Relaxed crystal structures

Ca2LaSnN (P4/mmm), relaxed in r2SCAN:
{"group": "P4/mmm", "cell": {"a": 4.918, "c": 5.059}, "sites": [["Ca", "2e", 0, 0.5, 0.5], ["La", "1a", 0, 0, 0], ["Sn", "1c", 0.5, 0.5, 0], ["N", "1b", 0, 0, 0.5]]}

Ca5LaGeSbN2 (Pmmm), relaxed in r2SCAN:
{"group": "Pmmm", "cell": {"a": 6.839, "b": 6.851, "c": 4.909}, "sites": [["La", "1a", 0, 0, 0], ["Ca", "1f", 0.5, 0.5, 0], ["Ca", "4z", 0.2633, 0.2485, 0.5], ["Ge", "1b", 0.5, 0, 0], ["Sb", "1e", 0, 0.5, 0], ["N", "1c", 0, 0, 0.5], ["N", "1h", 0.5, 0.5, 0.5]]}
